Relaxed structures from a DFT study of these cases:
- an O vacancy near the interface of amorphous Al2O3 on bixbyite In2O3(001)
- an O vacancy with added F near the interface of amorphous Al2O3 on bixbyite In2O3(001)

They can include metastable forms and reference structures, such as a clean host or a free molecule. Learned potentials proposed many of the starting structures, and made any amorphous part.

A periodic cell (Al44FIn48O138, charge +1), relaxed in r2SCAN:
231
Lattice="10.1571 0 0 0 10.1571 0 0 0 26.5713" pbc="T T T"
O 1.604 1.04 0.007
O 6.676 4.114 0.072
O 2.205 4.541 0.174
O 3.897 9.353 0.318
In 0.173 4.952 0.998
In 2.623 7.731 0.951
In 0.197 9.775 1.068
In 2.752 2.725 1.199
In 7.946 2.708 1.165
In 5.267 5.411 1.151
In 7.598 7.714 1.176
In 5.27 0.498 1.284
O 9.318 1.223 2.071
O 1.202 6.395 2.104
O 6.318 9.072 2.144
O 4.249 3.968 2.198
O 3.978 6.751 2.299
O 1.714 9.122 2.414
O 8.813 4.156 2.468
O 6.739 6.281 2.488
O 9.076 8.632 2.473
O 3.674 1.286 2.55
O 6.524 1.718 2.595
O 1.393 3.618 2.567
In 7.839 0.107 3.342
In 2.683 5.207 3.302
In 10.013 2.68 3.674
In 0.489 7.733 3.659
In 5.513 7.715 3.667
In 4.942 2.65 3.766
In 2.669 0.127 4.001
In 7.798 5.214 4.036
O 4.01 8.697 4.743
O 1.372 1.71 4.809
O 6.465 3.663 4.813
O 1.74 6.338 4.85
O 9.109 6.795 4.79
O 6.795 9.17 4.845
O 8.771 1.27 4.851
O 3.673 4.119 4.883
O 9.229 4.024 5.239
O 6.334 6.421 5.222
O 1.257 9.101 5.207
O 4.109 1.316 5.271
In 0.169 0.495 6.226
In 2.706 2.696 6.231
In 7.798 2.695 6.23
In 5.239 4.889 6.239
In 0.166 5.576 6.226
In 2.685 7.764 6.217
In 7.767 7.77 6.213
In 5.244 9.955 6.211
O 6.356 1.36 7.166
O 1.288 4.045 7.2
O 4.115 6.434 7.188
O 9.196 9.117 7.171
O 8.747 6.359 7.547
O 3.652 9.203 7.535
O 1.732 1.278 7.572
O 9.136 1.73 7.633
O 6.821 4.128 7.551
O 1.349 6.813 7.636
O 6.425 8.745 7.618
O 4.045 3.661 7.66
In 7.769 0.166 8.403
In 2.702 5.243 8.439
In 0.514 2.706 8.768
In 5.594 2.709 8.777
In 4.877 7.798 8.754
In 9.967 7.79 8.767
In 2.695 0.173 9.107
In 7.781 5.26 9.097
O 6.437 6.847 9.841
O 6.815 1.294 9.927
O 4.027 1.75 9.925
O 9.136 3.678 9.868
O 1.346 8.77 9.887
O 8.743 9.224 9.941
O 1.727 4.134 9.985
O 3.651 6.394 9.961
O 6.382 4.082 10.303
O 9.208 6.445 10.328
O 4.109 9.166 10.313
O 1.262 1.37 10.356
In 5.214 0.55 11.32
In 7.817 2.729 11.276
In 0.156 4.896 11.311
In 5.273 5.635 11.285
In 2.696 7.841 11.3
In 7.752 7.811 11.294
In 0.133 10.005 11.323
In 2.685 2.694 11.35
O 4.142 4.07 12.169
O 6.307 9.163 12.242
O 1.252 6.454 12.321
O 9.201 1.39 12.397
O 6.438 1.847 12.592
O 6.823 6.386 12.614
O 8.781 4.14 12.662
O 4.046 6.912 12.685
O 9.118 8.772 12.668
O 1.695 9.204 12.678
O 3.629 1.344 12.842
O 1.384 3.674 12.779
In 7.691 0.17 13.45
In 2.748 5.31 13.38
In 4.951 2.8 13.802
In 0.436 7.739 13.828
In 5.524 7.804 13.928
In 10.008 2.759 13.954
In 7.887 5.338 14.17
In 2.545 0.116 14.281
O 3.935 4.384 14.834
O 8.952 6.987 14.926
O 7.024 8.972 14.886
O 4.184 9.147 14.983
O 5.85 1.321 15.105
O 1.062 1.431 15.111
O 6.71 3.632 15.054
O 8.684 1.143 15.239
O 6.114 6.216 15.25
O 2.036 6.324 15.21
O 9.319 4.168 15.403
O 1.119 8.928 15.488
Al 7.279 2.077 15.79
Al 4.785 0.293 16.015
Al 8.017 8.083 15.983
Al 10.126 0.178 16.154
Al 5.933 4.767 16.193
O 3.365 1.289 16.283
Al 3.042 4.983 16.258
O 1.614 3.916 16.407
Al 1.652 7.389 16.664
Al 1.904 2.147 16.77
Al 0.066 4.812 16.767
O 9.143 9.031 16.981
O 4.593 4.164 17.189
O 0.164 6.52 17.292
O 6.937 7.667 17.334
O 5.757 0.047 17.426
O 7.353 4.958 17.378
O 2.974 6.247 17.528
O 0.636 1.115 17.557
O 7.338 2.22 17.552
O 1.447 8.514 18.091
Al 5.878 8.676 18.316
Al 7.994 3.627 18.424
O 9.766 4.013 18.378
Al 7.261 6.357 18.42
O 2.389 2.884 18.536
Al 9.85 8.094 18.523
O 4.202 8.32 18.479
Al 4.103 3.307 18.648
Al 6.544 1.017 18.708
Al 3.949 6.455 19.02
Al 2.714 8.799 19.246
Al 0.718 0.743 19.298
O 5.779 6.535 19.348
O 5.001 1.918 19.403
O 8.551 6.947 19.439
Al 1.063 3.654 19.499
O 6.739 9.536 19.566
O 9.606 9.667 19.561
O 2.447 0.306 19.759
O 6.92 4.026 19.754
O 4.166 4.678 19.755
O 7.697 1.533 20.043
O 0.281 2.219 20.238
O 2.919 7.327 20.291
F 0.518 7.622 20.289
O 1.717 4.869 20.599
Al 8.168 9.916 20.645
Al 5.845 5.28 20.711
Al 3.915 1.065 20.791
Al 6.494 2.593 20.933
Al 1.389 6.486 21.295
Al 8.463 6.811 21.261
O 3.064 2.494 21.526
Al 3.627 4.345 21.585
O 5.552 1.199 21.726
Al 9.306 2.299 21.653
O 4.475 6.055 21.699
O 3.729 9.505 21.744
O 5.444 3.836 21.81
O 7.18 5.74 21.827
O 7.829 8.423 21.776
O 9.889 6.086 22.035
Al 3.849 7.66 22.009
O 9.117 0.561 22.052
O 7.791 3.015 22.105
O 0.2 3.347 22.675
O 2.208 7.35 22.693
Al 1.903 2.769 22.948
O 1.477 0.889 22.97
Al 6.839 4.185 23.106
O 2.79 4.41 23.15
Al 2.921 10.062 23.19
Al 6.92 8.335 23.322
Al 10.121 0.04 23.4
Al 9.871 4.941 23.408
O 5.169 7.87 23.446
Al 5.688 1.151 23.46
O 0.025 8.528 23.959
O 6.885 10.033 24.008
O 4.082 0.846 24.133
O 6.159 2.689 24.155
O 8.296 4.684 24.178
O 5.884 5.317 24.27
O 7.825 7.326 24.451
Al 1.679 7.585 24.452
O 0.831 5.776 24.555
O 2.491 9.217 24.633
O 1.753 2.947 24.743
O 9.482 1.012 24.819
Al 4.877 6.71 24.806
Al 2.458 4.769 24.932
O 3.152 6.666 25.223
Al 7.889 0.38 25.393
Al 7.401 5.702 25.384
Al 9.356 7.755 25.39
Al 0.498 2.136 25.612
O 4.276 4.424 25.614
Al 3.219 0.355 25.735
Al 5.498 3.027 25.736
O 5.986 6.806 26.284
O 0.845 7.995 26.304
O 8.544 9.152 26.327
O 6.882 1.34 26.444
O 4.264 1.877 26.471
O 8.767 6.321 26.546
O 9.689 3.22 26.564

A periodic cell (Al44FIn48O138, charge +1), relaxed in r2SCAN:
231
Lattice="10.1571 0 0 0 10.1571 0 0 0 26.5713" pbc="T T T"
O 6.57 4.111 0.031
O 2.049 4.545 0.262
O 3.898 9.444 0.357
In 2.679 7.763 0.965
In 7.918 2.71 1.099
In 0.129 4.958 1.082
In 0.237 9.837 1.059
In 5.316 0.572 1.247
In 2.736 2.774 1.242
In 7.64 7.754 1.164
In 5.359 5.444 1.256
O 9.338 1.254 2.07
O 1.216 6.444 2.129
O 6.333 9.101 2.13
O 4.239 4.028 2.218
O 4.02 6.79 2.337
O 1.735 9.169 2.408
O 3.691 1.329 2.548
O 8.762 4.141 2.465
O 6.807 6.337 2.518
O 9.1 8.674 2.475
O 6.534 1.76 2.602
O 1.385 3.647 2.651
In 7.845 0.133 3.322
In 2.683 5.247 3.319
In 9.996 2.679 3.678
In 0.496 7.767 3.659
In 5.536 7.767 3.673
In 4.943 2.673 3.767
In 2.682 0.154 3.994
In 7.807 5.225 4.059
O 1.367 1.71 4.818
O 6.462 3.682 4.823
O 9.118 6.812 4.796
O 4.016 8.724 4.755
O 6.806 9.197 4.848
O 8.763 1.277 4.857
O 3.674 4.137 4.895
O 1.743 6.359 4.871
O 9.225 4.033 5.247
O 6.332 6.44 5.229
O 1.265 9.115 5.208
O 4.114 1.336 5.276
In 0.167 0.498 6.222
In 2.698 2.706 6.224
In 7.792 2.699 6.23
In 5.234 4.903 6.239
In 0.168 5.588 6.222
In 2.684 7.779 6.219
In 7.767 7.782 6.209
In 5.241 9.966 6.211
O 6.352 1.363 7.175
O 1.278 4.048 7.199
O 4.11 6.441 7.193
O 9.196 9.121 7.175
O 8.74 6.36 7.548
O 3.651 9.209 7.542
O 1.728 1.282 7.576
O 9.127 1.727 7.635
O 6.809 4.126 7.553
O 1.346 6.819 7.643
O 6.421 8.749 7.622
O 4.034 3.665 7.665
In 7.764 0.166 8.402
In 2.691 5.242 8.431
In 0.507 2.703 8.76
In 5.576 2.701 8.769
In 4.872 7.796 8.752
In 9.956 7.783 8.76
In 2.683 0.166 9.104
In 7.772 5.25 9.089
O 6.42 6.827 9.839
O 6.794 1.278 9.936
O 4.018 1.737 9.924
O 9.119 3.665 9.859
O 1.332 8.758 9.887
O 8.727 9.214 9.941
O 1.719 4.128 9.98
O 3.639 6.382 9.959
O 6.365 4.066 10.298
O 9.194 6.438 10.329
O 4.091 9.152 10.318
O 1.252 1.361 10.354
In 5.195 0.535 11.321
In 2.678 2.682 11.341
In 7.784 2.712 11.266
In 0.141 4.881 11.294
In 5.246 5.604 11.273
In 2.681 7.818 11.293
In 7.731 7.793 11.28
In 0.123 9.991 11.307
O 4.135 4.035 12.179
O 6.284 9.134 12.232
O 1.235 6.428 12.329
O 9.176 1.367 12.366
O 6.42 1.82 12.627
O 8.745 4.123 12.625
O 6.793 6.37 12.611
O 4.023 6.873 12.676
O 9.101 8.755 12.66
O 1.683 9.186 12.669
O 3.618 1.31 12.84
O 1.359 3.653 12.754
In 7.673 0.139 13.42
In 2.731 5.272 13.383
In 4.913 2.744 13.848
In 0.428 7.732 13.808
In 9.979 2.733 13.9
In 5.495 7.754 13.917
In 7.846 5.302 14.141
In 2.555 0.077 14.277
O 3.873 4.315 14.837
O 8.912 6.993 14.888
O 6.984 8.948 14.868
O 4.144 9.036 14.998
O 1.036 1.41 15.062
O 6.669 3.57 15.076
O 8.659 1.128 15.197
O 5.798 1.213 15.175
O 2.095 6.321 15.217
O 9.298 4.168 15.308
O 6.112 6.168 15.263
O 1.098 8.906 15.472
Al 7.228 2.003 15.774
Al 7.979 8.079 15.968
Al 4.752 0.142 16.079
Al 10.114 0.182 16.087
O 3.327 1.187 16.224
O 1.571 3.895 16.324
Al 5.978 4.741 16.253
Al 3.032 4.957 16.285
Al 1.883 2.107 16.693
Al 0.019 4.769 16.695
Al 1.653 7.343 16.655
O 9.107 9.076 16.93
O 0.078 6.519 17.146
O 4.601 4.131 17.18
O 7.432 4.867 17.366
O 7.037 7.611 17.362
O 0.623 1.063 17.515
O 7.241 2.068 17.536
O 2.844 6.175 17.609
O 5.543 9.903 17.575
O 1.409 8.481 18.072
O 9.726 3.946 18.265
O 2.383 2.832 18.36
Al 7.97 3.464 18.406
Al 7.544 6.297 18.39
Al 9.803 8.169 18.387
Al 4.099 3.206 18.581
Al 5.802 8.283 18.572
Al 6.486 0.801 18.698
O 4.076 8.046 18.945
Al 0.691 0.739 19.271
O 6.133 6.559 19.341
O 4.954 1.825 19.446
Al 1.052 3.632 19.369
Al 3.262 6.247 19.429
O 8.852 6.947 19.44
Al 2.569 8.801 19.362
O 6.759 9.389 19.605
O 9.684 9.55 19.618
O 6.874 3.931 19.702
O 2.418 0.339 19.807
O 4.119 4.506 19.785
O 7.673 1.439 19.971
O 1.626 5.249 19.972
O 0.09 2.212 20.07
O 2.104 7.48 20.417
Al 5.842 5.359 20.614
Al 8.172 9.85 20.668
F 2.144 3.104 20.759
Al 4.072 0.908 20.858
Al 6.525 2.553 20.882
O 4.338 6.416 21.153
Al 8.544 6.783 21.248
Al 3.725 3.905 21.515
Al 9.273 2.27 21.58
Al 1.639 6.181 21.631
O 5.739 1.112 21.732
O 7.257 5.689 21.742
O 5.467 3.918 21.795
O 7.882 8.361 21.804
O 3.758 9.524 21.823
O 9.116 0.543 22.03
O 10.02 6.119 22.019
O 7.777 2.981 22.062
O 3.474 2.099 22.17
Al 3.985 7.769 22.22
O 0.118 3.402 22.546
O 2.51 4.652 22.569
Al 1.79 2.84 22.807
O 1.4 1.014 22.928
O 2.414 7.3 22.895
Al 6.928 4.215 23.065
Al 3.006 0.284 23.175
Al 10.137 0.061 23.397
Al 9.907 4.961 23.417
Al 6.976 8.283 23.369
Al 5.838 1.156 23.491
O 5.234 7.764 23.526
O 0.086 8.55 23.946
O 6.999 9.997 24.01
O 6.192 2.746 24.142
O 6.059 5.389 24.147
O 8.376 4.657 24.177
O 4.31 0.786 24.269
O 7.936 7.304 24.46
Al 1.772 7.811 24.525
O 1.719 3.161 24.593
O 0.838 5.838 24.564
O 2.466 9.472 24.564
O 9.53 1.042 24.819
Al 4.84 6.482 24.887
Al 2.333 4.898 25.131
O 4.151 4.607 25.304
Al 7.454 5.718 25.348
Al 7.976 0.337 25.413
O 3.135 6.846 25.422
Al 9.454 7.723 25.391
Al 0.53 2.243 25.562
Al 5.311 3.254 25.574
Al 3.283 0.436 25.758
O 6.019 6.747 26.29
O 0.912 8.088 26.295
O 8.637 9.116 26.323
O 1.649 1.183 26.542
O 6.976 1.207 26.507
O 4.269 2.036 26.463
O 9.658 3.247 26.537
O 8.809 6.317 26.568

A periodic cell (Al44FIn48O138, net moment 1 μB), relaxed in r2SCAN:
231
Lattice="10.1571 0 0 0 10.1571 0 0 0 26.5713" pbc="T T T"
O 6.725 4.109 0.039
O 3.885 9.332 0.243
O 2.192 4.66 0.253
In 2.627 7.695 0.942
In 0.187 4.913 0.974
In 0.221 9.79 1.033
In 7.98 2.679 1.119
In 2.738 2.75 1.098
In 5.276 5.373 1.138
In 5.236 0.481 1.235
In 7.602 7.706 1.178
O 9.325 1.202 2.068
O 1.175 6.385 2.133
O 6.292 9.061 2.126
O 4.251 3.942 2.174
O 3.983 6.728 2.296
O 1.719 9.12 2.399
O 3.654 1.283 2.503
O 8.814 4.125 2.453
O 6.742 6.263 2.483
O 9.072 8.633 2.468
O 6.518 1.696 2.55
O 1.405 3.568 2.563
In 7.826 0.097 3.313
In 2.662 5.182 3.266
In 0.483 7.726 3.642
In 5.502 7.697 3.646
In 4.934 2.628 3.721
In 10.013 2.659 3.651
In 2.663 0.123 3.966
In 7.799 5.191 4.014
O 4.005 8.688 4.731
O 8.758 1.253 4.839
O 1.363 1.688 4.808
O 6.456 3.64 4.792
O 9.103 6.78 4.782
O 6.789 9.156 4.83
O 3.667 4.103 4.861
O 1.742 6.317 4.852
O 4.106 1.304 5.245
O 9.224 4.008 5.23
O 6.328 6.404 5.21
O 1.255 9.088 5.194
In 0.162 0.479 6.207
In 2.7 2.684 6.205
In 7.79 2.678 6.208
In 5.228 4.871 6.21
In 0.164 5.564 6.205
In 2.679 7.749 6.195
In 7.759 7.755 6.191
In 5.236 9.94 6.186
O 6.345 1.344 7.158
O 1.282 4.032 7.188
O 4.112 6.418 7.178
O 9.187 9.105 7.157
O 6.811 4.112 7.536
O 8.741 6.347 7.537
O 3.646 9.19 7.523
O 1.726 1.269 7.562
O 9.127 1.717 7.623
O 4.036 3.646 7.645
O 1.344 6.803 7.63
O 6.418 8.732 7.605
In 7.758 0.155 8.389
In 2.696 5.233 8.422
In 4.868 7.786 8.739
In 9.959 7.779 8.748
In 0.506 2.698 8.751
In 5.586 2.698 8.761
In 2.69 0.164 9.091
In 7.773 5.247 9.08
O 6.426 6.832 9.83
O 6.805 1.285 9.925
O 4.022 1.742 9.918
O 9.126 3.668 9.858
O 1.337 8.76 9.874
O 8.733 9.214 9.923
O 1.72 4.13 9.972
O 3.641 6.386 9.954
O 1.261 1.367 10.341
O 6.372 4.072 10.292
O 9.2 6.438 10.319
O 4.099 9.159 10.302
In 5.2 0.546 11.317
In 2.682 2.693 11.339
In 7.798 2.725 11.271
In 0.148 4.891 11.298
In 5.262 5.623 11.28
In 2.689 7.833 11.293
In 7.738 7.801 11.278
In 0.127 10.003 11.298
O 4.138 4.059 12.165
O 6.293 9.152 12.221
O 1.24 6.449 12.333
O 9.194 1.389 12.368
O 6.426 1.837 12.614
O 8.763 4.139 12.646
O 6.81 6.383 12.611
O 9.108 8.777 12.64
O 4.036 6.899 12.681
O 1.693 9.211 12.656
O 3.623 1.336 12.841
O 1.368 3.668 12.753
In 7.686 0.157 13.417
In 2.734 5.299 13.387
In 4.931 2.786 13.834
In 0.423 7.761 13.814
In 9.993 2.763 13.932
In 5.511 7.781 13.933
In 7.891 5.343 14.165
In 2.547 0.111 14.28
O 3.865 4.326 14.823
O 8.938 7.013 14.891
O 6.984 8.995 14.867
O 4.157 9.106 14.997
O 1.071 1.468 15.109
O 6.724 3.62 15.057
O 8.683 1.168 15.188
O 5.798 1.302 15.172
O 2.117 6.344 15.239
O 6.122 6.197 15.272
O 9.365 4.199 15.371
O 1.111 8.963 15.442
Al 7.256 2.051 15.768
Al 8.003 8.113 15.935
Al 4.765 0.222 16.069
Al 10.142 0.228 16.11
Al 6.024 4.764 16.248
O 3.342 1.238 16.315
Al 3.089 5.002 16.291
O 1.636 3.943 16.447
Al 1.71 7.37 16.679
Al 1.907 2.157 16.777
Al 0.073 4.812 16.773
O 9.13 9.106 16.909
O 4.638 4.135 17.154
O 0.166 6.546 17.25
O 7.483 4.896 17.371
O 7.068 7.658 17.352
O 7.307 2.134 17.526
O 5.647 9.992 17.511
O 0.602 1.148 17.562
O 3.018 6.263 17.595
O 1.433 8.588 18.008
Al 9.832 8.169 18.344
Al 8.016 3.504 18.442
O 9.791 3.991 18.397
Al 7.483 6.327 18.383
O 2.408 2.862 18.535
Al 5.875 8.441 18.485
Al 4.137 3.263 18.594
Al 6.51 0.898 18.688
O 4.177 8.235 18.925
O 5.968 6.536 19.225
Al 0.727 0.748 19.309
Al 3.773 6.443 19.302
Al 2.577 8.792 19.322
O 4.989 1.859 19.351
O 8.778 6.982 19.439
Al 1.089 3.612 19.508
O 6.815 9.465 19.579
O 9.704 9.567 19.602
O 2.443 0.333 19.74
O 6.907 3.996 19.708
O 4.185 4.611 19.72
O 7.694 1.522 19.964
O 2.192 7.262 20.112
O 0.283 2.209 20.267
Al 5.886 5.339 20.609
Al 8.216 9.933 20.648
O 1.811 4.731 20.683
Al 3.951 1.031 20.758
Al 6.53 2.615 20.899
O 4.41 6.406 21.171
Al 8.485 6.851 21.244
Al 1.522 6.343 21.445
Al 3.613 4.209 21.506
O 3.074 2.418 21.567
O 5.582 1.245 21.682
Al 9.363 2.346 21.738
O 3.775 9.504 21.717
O 5.439 3.957 21.776
O 7.202 5.791 21.755
O 7.888 8.447 21.797
O 9.098 0.615 22.046
O 9.97 6.188 21.974
F 1.225 9.391 22.045
O 7.814 3.072 22.057
Al 3.984 7.76 22.186
O 0.242 3.463 22.682
O 2.396 7.193 22.764
Al 2.7 10.107 23.034
Al 1.948 2.873 23.052
Al 6.84 4.231 23.081
O 2.902 4.46 23.131
O 1.417 1.164 23.322
Al 6.973 8.332 23.34
Al 0.039 10.112 23.289
Al 5.638 1.142 23.425
Al 9.886 5.024 23.417
O 5.235 7.818 23.483
O 4.008 0.84 24.016
O 0.009 8.481 24.018
O 6.841 10.024 23.991
O 6.149 2.69 24.092
O 8.319 4.715 24.139
O 5.909 5.334 24.26
Al 1.687 7.587 24.446
O 0.861 5.837 24.537
O 7.837 7.319 24.475
O 2.496 9.192 24.516
O 9.448 0.972 24.762
O 1.753 3.148 24.826
Al 4.914 6.685 24.866
Al 2.498 4.837 25.014
O 3.188 6.68 25.288
Al 7.887 0.373 25.353
Al 7.416 5.685 25.381
Al 9.364 7.753 25.429
Al 0.506 2.105 25.481
Al 3.212 0.318 25.621
O 4.33 4.397 25.644
Al 5.553 2.99 25.711
O 6.016 6.796 26.314
O 0.86 8.02 26.335
O 8.522 9.155 26.337
O 6.862 1.358 26.386
O 4.268 1.859 26.408
O 1.619 1.032 26.48
O 9.707 3.152 26.526
O 8.787 6.306 26.551

A periodic cell (Al44FIn48O138, charge +1), relaxed in r2SCAN:
231
Lattice="10.1571 0 0 0 10.1571 0 0 0 26.5713" pbc="T T T"
O 6.559 4.098 0.045
O 8.807 6.319 0.002
O 2.034 4.542 0.276
O 3.888 9.437 0.357
In 2.668 7.758 0.962
In 7.911 2.706 1.106
In 0.118 4.956 1.094
In 0.234 9.837 1.061
In 2.728 2.77 1.246
In 7.638 7.753 1.17
In 5.306 0.567 1.251
In 5.361 5.437 1.269
O 9.335 1.253 2.073
O 1.21 6.443 2.136
O 6.328 9.099 2.132
O 4.233 4.024 2.224
O 4.015 6.788 2.336
O 1.731 9.171 2.412
O 8.756 4.138 2.474
O 6.807 6.337 2.526
O 9.096 8.673 2.48
O 3.685 1.327 2.552
O 6.528 1.755 2.609
O 1.382 3.644 2.66
In 7.842 0.132 3.326
In 2.679 5.246 3.323
In 9.994 2.676 3.684
In 0.495 7.769 3.664
In 5.533 7.766 3.676
In 4.941 2.672 3.772
In 2.68 0.153 3.999
In 7.808 5.226 4.067
O 1.367 1.71 4.827
O 6.462 3.682 4.828
O 9.119 6.811 4.801
O 4.016 8.724 4.759
O 8.762 1.276 4.862
O 3.674 4.138 4.901
O 1.744 6.36 4.877
O 6.805 9.196 4.851
O 6.333 6.441 5.235
O 1.266 9.115 5.214
O 4.112 1.336 5.28
O 9.228 4.034 5.254
In 0.17 0.5 6.227
In 2.7 2.708 6.229
In 7.795 2.7 6.234
In 5.236 4.904 6.244
In 0.172 5.588 6.228
In 2.687 7.78 6.224
In 7.769 7.783 6.213
In 5.243 9.968 6.213
O 6.354 1.365 7.174
O 1.283 4.051 7.21
O 4.114 6.443 7.2
O 9.2 9.122 7.177
O 3.656 9.211 7.548
O 1.732 1.285 7.583
O 9.133 1.73 7.639
O 6.815 4.13 7.558
O 8.746 6.364 7.553
O 6.425 8.752 7.625
O 4.038 3.667 7.67
O 1.353 6.82 7.65
In 7.77 0.167 8.4
In 2.697 5.245 8.438
In 0.514 2.705 8.767
In 5.584 2.706 8.77
In 4.878 7.798 8.756
In 9.964 7.788 8.763
In 2.69 0.172 9.11
In 7.782 5.253 9.093
O 6.431 6.832 9.838
O 6.806 1.285 9.927
O 4.025 1.747 9.933
O 9.133 3.677 9.859
O 1.342 8.761 9.893
O 8.738 9.219 9.942
O 1.73 4.132 9.996
O 3.648 6.383 9.968
O 6.369 4.069 10.304
O 9.212 6.443 10.333
O 4.097 9.155 10.321
O 1.262 1.368 10.364
In 5.209 0.537 11.312
In 7.804 2.718 11.258
In 0.164 4.895 11.308
In 5.259 5.612 11.279
In 2.688 7.82 11.301
In 7.747 7.795 11.28
In 0.133 9.993 11.31
In 2.686 2.691 11.354
O 4.141 4.052 12.215
O 6.298 9.138 12.222
O 9.193 1.373 12.367
O 1.257 6.433 12.358
O 6.437 1.82 12.6
O 8.772 4.125 12.617
O 6.813 6.367 12.603
O 4.036 6.883 12.683
O 9.112 8.759 12.664
O 1.689 9.191 12.676
O 3.626 1.324 12.845
O 1.402 3.669 12.795
In 7.685 0.146 13.415
In 2.764 5.292 13.434
In 4.942 2.759 13.816
In 0.435 7.74 13.825
In 9.998 2.732 13.899
In 5.513 7.772 13.905
In 7.878 5.308 14.142
In 2.554 0.087 14.279
O 4.061 4.45 14.905
O 8.942 6.98 14.9
O 6.987 8.969 14.86
O 6.691 3.58 15.024
O 4.157 9.058 14.988
O 5.807 1.25 15.131
O 1.03 1.402 15.074
O 8.662 1.122 15.203
O 9.327 4.168 15.295
O 6.181 6.224 15.258
O 2.111 6.304 15.259
O 1.125 8.898 15.495
Al 7.24 2.022 15.756
Al 7.959 8.052 15.937
Al 4.761 0.192 16.03
Al 10.11 0.156 16.094
Al 5.853 4.732 16.125
O 3.331 1.212 16.203
O 1.623 3.899 16.32
Al 3.068 4.979 16.334
Al 1.879 2.097 16.705
Al 0.051 4.756 16.68
Al 1.697 7.341 16.697
O 9.101 9.029 16.914
O 4.589 4.102 17.227
O 0.139 6.484 17.205
O 7.35 4.868 17.298
O 6.994 7.644 17.353
O 0.626 1.021 17.522
O 7.234 2.085 17.519
O 5.594 10.007 17.511
O 3.018 6.255 17.62
O 1.378 8.461 18.118
O 9.684 3.859 18.177
Al 7.923 3.511 18.338
Al 7.369 6.266 18.342
O 2.342 2.797 18.383
Al 9.76 8.081 18.36
Al 5.814 8.449 18.444
Al 4.038 3.23 18.627
Al 6.497 0.862 18.692
O 4.142 8.255 18.921
O 5.833 6.407 19.151
Al 0.665 0.65 19.271
Al 0.94 3.53 19.344
Al 3.841 6.435 19.331
O 8.683 6.905 19.407
Al 2.545 8.734 19.394
O 4.927 1.844 19.468
O 6.753 9.412 19.574
O 9.651 9.464 19.629
O 6.869 3.933 19.693
O 4.034 4.552 19.835
O 2.371 0.267 19.856
O 7.656 1.435 19.988
O 0.057 2.12 20.069
O 1.175 5.073 20.12
O 2.331 7.211 20.278
Al 5.886 5.316 20.646
Al 8.151 9.837 20.672
F 2.114 3.074 20.764
Al 4.063 0.877 20.856
Al 6.515 2.545 20.89
O 4.57 6.526 21.193
Al 8.54 6.79 21.242
Al 3.713 3.863 21.51
Al 9.257 2.259 21.581
Al 1.625 6.119 21.56
O 5.725 1.101 21.741
O 7.282 5.671 21.717
O 5.459 3.904 21.795
O 7.835 8.356 21.799
O 3.75 9.513 21.838
O 9.1 0.529 22.034
O 7.761 2.968 22.074
O 10.009 6.214 22.066
O 3.463 2.087 22.156
Al 4.006 7.773 22.267
O 0.093 3.421 22.535
O 2.513 4.661 22.52
Al 1.76 2.853 22.794
O 2.396 7.296 22.828
O 1.385 1.026 22.943
Al 6.929 4.193 23.097
Al 2.986 0.28 23.177
Al 10.122 0.067 23.405
Al 9.902 4.996 23.408
Al 6.965 8.285 23.389
Al 5.825 1.15 23.502
O 5.225 7.782 23.594
O 0.08 8.56 23.952
O 6.99 10 24.021
O 6.07 5.393 24.143
O 6.183 2.742 24.152
O 8.381 4.66 24.182
O 4.286 0.801 24.266
O 7.939 7.311 24.467
Al 1.761 7.782 24.482
O 1.702 3.19 24.579
O 0.842 5.859 24.562
O 2.469 9.445 24.552
O 9.516 1.054 24.819
Al 4.838 6.458 24.902
Al 2.33 4.917 25.157
O 4.143 4.6 25.306
Al 7.456 5.729 25.346
Al 7.97 0.341 25.422
O 3.121 6.827 25.404
Al 9.457 7.73 25.399
Al 0.522 2.257 25.555
Al 5.299 3.25 25.587
Al 3.267 0.424 25.755
O 6.019 6.735 26.3
O 0.909 8.093 26.3
O 8.632 9.121 26.329
O 1.643 1.185 26.525
O 6.965 1.205 26.515
O 4.26 2.028 26.47
O 9.648 3.248 26.543
